Relaxed surfaces of La9Se8Bi7O16 (Amm2)

Miller indices refer to the conventional cell with roughly a = 22.3 Å, b = 5.6 Å, c = 12.5 Å. A slab's termination, or an adsorbate's site, needn't be the most stable one. Unless it was free, the lattice is the bulk crystal's, which may come from another functional.

A (001) slab (28 Bi, 36 La, 64 O and 32 Se atoms), relaxed in r2SCAN with the first 48 atoms held:
160
Lattice="11.236 0 0 5.618 22.4305 0 0 0 28.2154" pbc="T T F"
La 2.809 0 12.144
La 8.427 0 12.144
Bi 5.618 2.781 12.059
Bi 11.236 2.781 12.059
Bi 5.618 8.422 12.14
Bi 11.236 8.422 12.14
Bi 5.618 14.009 12.14
Bi 11.236 14.009 12.14
Bi 5.618 19.649 12.059
Bi 11.236 19.649 12.059
La 2.809 5.611 12.387
La 8.427 5.611 12.387
La 2.809 11.215 12.392
La 8.427 11.215 12.392
La 8.427 16.819 12.387
La 14.045 16.819 12.387
Se 0 0 14.118
Se 5.618 0 14.118
Se 2.809 2.757 14.058
Se 8.427 2.757 14.058
Se 5.618 5.635 14.136
Se 11.236 5.635 14.136
Se 2.809 8.42 14.084
Se 8.427 8.42 14.084
Se 8.427 14.01 14.084
Se 14.045 14.01 14.084
Se 5.618 16.795 14.136
Se 11.236 16.795 14.136
Se 8.427 19.674 14.058
Se 14.045 19.674 14.058
Se 5.618 11.215 14.157
Se 11.236 11.215 14.157
La 5.618 2.878 15.811
La 11.236 2.878 15.811
La 5.618 19.553 15.811
La 11.236 19.553 15.811
La 2.809 0 15.864
La 8.427 0 15.864
La 5.618 8.424 15.854
La 11.236 8.424 15.854
La 5.618 14.006 15.854
La 11.236 14.006 15.854
Bi 2.809 5.642 16.108
Bi 8.427 5.642 16.108
Bi 2.809 11.215 16.108
Bi 8.427 11.215 16.108
Bi 8.427 16.788 16.108
Bi 14.045 16.788 16.108
Se 11.057 2.811 8.058
Se 11.127 8.388 8.144
Se 11.116 14.084 8.13
Se 11.278 19.615 8.097
Se 2.809 0.008 8.155
Se 2.802 5.647 8.171
Se 14.031 11.209 8.187
Se 14.061 16.739 8.174
La 2.673 2.847 9.543
Bi 11.519 16.712 9.538
La 0.119 0.085 9.57
Bi 11.542 5.673 9.55
La 2.663 8.428 9.583
Bi 11.521 11.196 9.598
La 13.902 13.988 9.588
La 13.897 19.454 9.641
La 11.138 22.346 9.57
La 8.59 2.931 9.74
La 8.585 19.612 9.659
La 8.62 8.418 9.83
La 8.619 14.013 9.83
Bi 5.482 5.648 9.863
Bi 5.492 11.212 9.867
Bi 5.502 16.777 9.862
O 7.028 1.435 10.713
O 15.487 20.945 10.671
O 4.259 1.513 10.848
O 1.371 1.436 10.942
O 9.844 1.378 10.912
O 6.944 4.259 10.882
O 6.951 7.023 10.906
O 6.956 9.827 10.903
O 6.952 12.607 10.893
O 6.965 15.417 10.918
O 6.927 18.213 10.854
O 7.011 20.971 10.895
O 12.638 21.026 10.888
O 1.382 4.212 11.008
O 4.278 4.244 10.959
O 12.625 7.019 11.019
O 4.267 7.054 10.957
O 4.274 9.801 10.956
O 12.616 9.825 11.017
O 4.274 12.614 10.962
O 12.615 12.597 11.023
O 4.28 15.361 10.952
O 12.623 15.4 11.011
O 15.505 18.153 10.974
O 9.871 21.045 10.971
O 9.797 4.192 11.099
O 9.814 7.017 11.097
O 9.825 9.821 11.09
O 9.816 12.617 11.092
O 9.822 15.424 11.09
O 12.633 18.185 11.053
O 9.794 18.282 11.065
O 1.377 1.436 17.108
O 4.264 1.37 17.055
O 4.258 4.275 17.09
O 4.255 9.857 17.105
O 4.257 15.451 17.105
O 9.794 20.917 17.075
O 12.595 21.018 17.085
O 15.526 21.118 17.105
O 9.793 1.507 17.157
O 1.414 4.257 17.163
O 4.218 7.05 17.166
O 12.668 7.037 17.234
O 12.624 9.858 17.158
O 4.223 12.638 17.161
O 12.672 12.64 17.231
O 12.627 15.444 17.177
O 12.679 18.203 17.206
O 15.413 18.236 17.151
O 7.063 20.938 17.168
O 7.079 1.469 17.305
O 7.101 4.241 17.302
O 9.765 4.275 17.258
O 7.09 7.025 17.325
O 9.771 7.003 17.276
O 7.097 9.805 17.333
O 9.764 9.82 17.276
O 7.095 12.599 17.322
O 9.777 12.565 17.286
O 7.097 15.366 17.348
O 9.759 15.373 17.269
O 9.784 18.122 17.254
O 7.045 18.158 17.256
Bi 8.537 2.8 18.307
La 11.152 22.371 18.346
La 5.423 5.613 18.409
Bi 8.563 8.41 18.378
La 5.421 11.213 18.413
Bi 8.558 13.984 18.38
La 5.455 16.826 18.393
Bi 8.559 19.759 18.375
La 5.654 22.416 18.359
Bi 2.49 2.552 18.635
La 11.404 5.543 18.643
La 11.405 11.169 18.642
La 11.344 16.796 18.628
Bi 13.746 19.446 18.6
Bi 2.517 8.26 18.735
Bi 13.741 13.902 18.711
Se 2.806 0.015 19.943
Se 11.271 2.754 20.009
Se 11.217 8.39 20.042
Se 11.229 14.004 20.045
Se 11.287 19.65 19.978
Se 2.942 5.83 20.139
Se 2.93 11.405 20.128
Se 14.159 17.037 20.09
